Relaxed surfaces of In3Mg2LiNa2 (P-4m2)

Miller indices refer to the conventional cell with roughly a = 5.1 Å, c = 7.0 Å. A slab's termination, or an adsorbate's site, needn't be the most stable one. Unless it was free, the lattice is the bulk crystal's, which may come from another functional.

A (100) slab (9 In, 3 Li, 6 Mg and 6 Na atoms), relaxed in r2SCAN with the first 8 atoms held:
24
Lattice="5.0928 0 0 0 6.9968 0 0 0 27.5521" pbc="T T F"
In 0 0 12.503
In 2.546 1.801 12.503
Li 0 3.498 12.503
Na 2.546 5.198 12.503
Mg 2.546 0 15.049
Na 0 1.799 15.049
Mg 2.546 3.498 15.049
In 0 5.196 15.049
Na 2.546 5.316 6.472
In 0 0.079 7.409
In 2.546 1.799 7.436
Li 0 3.379 7.499
Mg 2.546 6.909 9.735
Mg 2.546 3.634 9.783
In 0 5.235 9.984
Na 0 1.806 10.051
In 2.546 1.78 17.569
Na 2.546 5.18 17.577
In 0 0.038 17.702
Li 0 3.275 17.914
Mg 2.546 3.509 20.153
In 0 5.259 20.179
Mg 2.546 6.96 20.18
Na 0 1.699 21.379

A (001) slab (12 In, 4 Li, 8 Mg and 8 Na atoms), relaxed in r2SCAN with the first 12 atoms held:
32
Lattice="5.0928 0 0 0 10.1857 0 0 0 28.8135" pbc="T T F"
In 2.546 0 12.709
Na 0 2.546 12.707
In 2.546 5.093 12.709
Na 0 7.639 12.707
Li 0 0 14.407
Mg 2.546 2.546 14.407
Li 0 5.093 14.407
Mg 2.546 7.639 14.407
Na 2.546 0 16.106
In 0 2.546 16.105
Na 2.546 5.093 16.106
In 0 7.639 16.105
Na 2.546 7.006 6.887
Li 0 5.198 8.018
Mg 2.546 3.672 8.123
Na 2.546 10.094 8.88
In 0 7.818 9.02
In 0 2.492 9.123
Mg 2.546 6.566 10.012
In 0 0.007 10.907
Mg 2.546 2.515 10.936
In 0 5.043 10.892
In 0 0.05 17.838
Mg 2.546 7.607 17.93
Mg 2.546 2.583 18.075
In 0 5.144 18.09
Li 0 7.988 19.479
In 2.546 0 19.63
In 2.546 5.122 19.824
Na 0 2.135 20.328
Mg 2.546 7.77 21.137
Na 0 5.601 21.744

A (112) slab (15 In, 5 Li, 10 Mg and 10 Na atoms), relaxed in r2SCAN:
40
Lattice="7.2023 0 0 0 10.0413 0 0 0 24.9308" pbc="T T F"
Na 1.808 2.26 6.359
Na 1.713 7.327 6.437
In 5.357 2.334 7.349
Mg 6.958 9.824 7.371
In 0.082 4.771 7.456
Mg 3.589 4.803 7.463
In 5.432 7.226 7.489
Li 3.814 9.797 7.468
Mg 0.152 2.295 9.639
Li 0.138 7.248 9.749
Mg 3.472 7.295 9.748
In 1.757 9.779 9.739
In 3.531 2.252 9.822
Na 5.396 4.809 9.998
Na 5.428 9.76 10.033
In 1.802 4.794 10.077
In 5.389 7.273 12.413
In 5.389 2.187 12.518
Na 1.785 2.302 12.474
Li 3.65 4.73 12.465
Mg 7.135 4.73 12.465
Na 1.785 7.157 12.457
In 0.082 9.751 12.465
Mg 3.488 9.751 12.465
In 1.802 4.666 14.854
Na 5.396 4.651 14.933
Na 5.428 9.741 14.898
In 3.531 7.208 15.109
Li 0.138 2.212 15.182
Mg 3.472 2.164 15.182
In 1.757 9.723 15.192
Mg 0.152 7.165 15.292
In 5.432 2.234 17.442
In 0.082 4.689 17.475
Mg 3.589 4.657 17.468
Li 3.814 9.704 17.463
In 5.357 7.126 17.581
Mg 6.958 9.678 17.559
Na 1.713 2.133 18.494
Na 1.808 7.2 18.572

A (101) slab (9 In, 3 Li, 6 Mg and 6 Na atoms), relaxed in r2SCAN with the first 8 atoms held:
24
Lattice="5.0928 0 0 0 8.654 0 0 0 26.1724" pbc="T T F"
Na 2.546 1.206 11.528
Na 0 5.613 11.586
In 0 2.66 12.586
Mg 2.546 6.987 12.586
In 2.546 4.116 13.646
In 0 8.359 13.585
Mg 2.546 1.161 14.645
Li 0 5.488 14.645
Na 2.546 4.428 6.983
Na 0 8.387 7.13
Mg 2.546 1.328 8.511
In 0 5.596 8.478
In 0 2.681 9.313
In 2.546 7.106 9.426
Mg 2.546 4.176 10.302
Li 0 8.461 10.379
Na 2.546 6.734 15.694
Na 0 2.784 15.817
In 0 8.368 16.78
Mg 2.546 4.049 17.59
In 2.546 1.125 17.718
In 0 5.53 17.85
Li 0 2.3 18.808
Mg 2.546 7.015 18.767
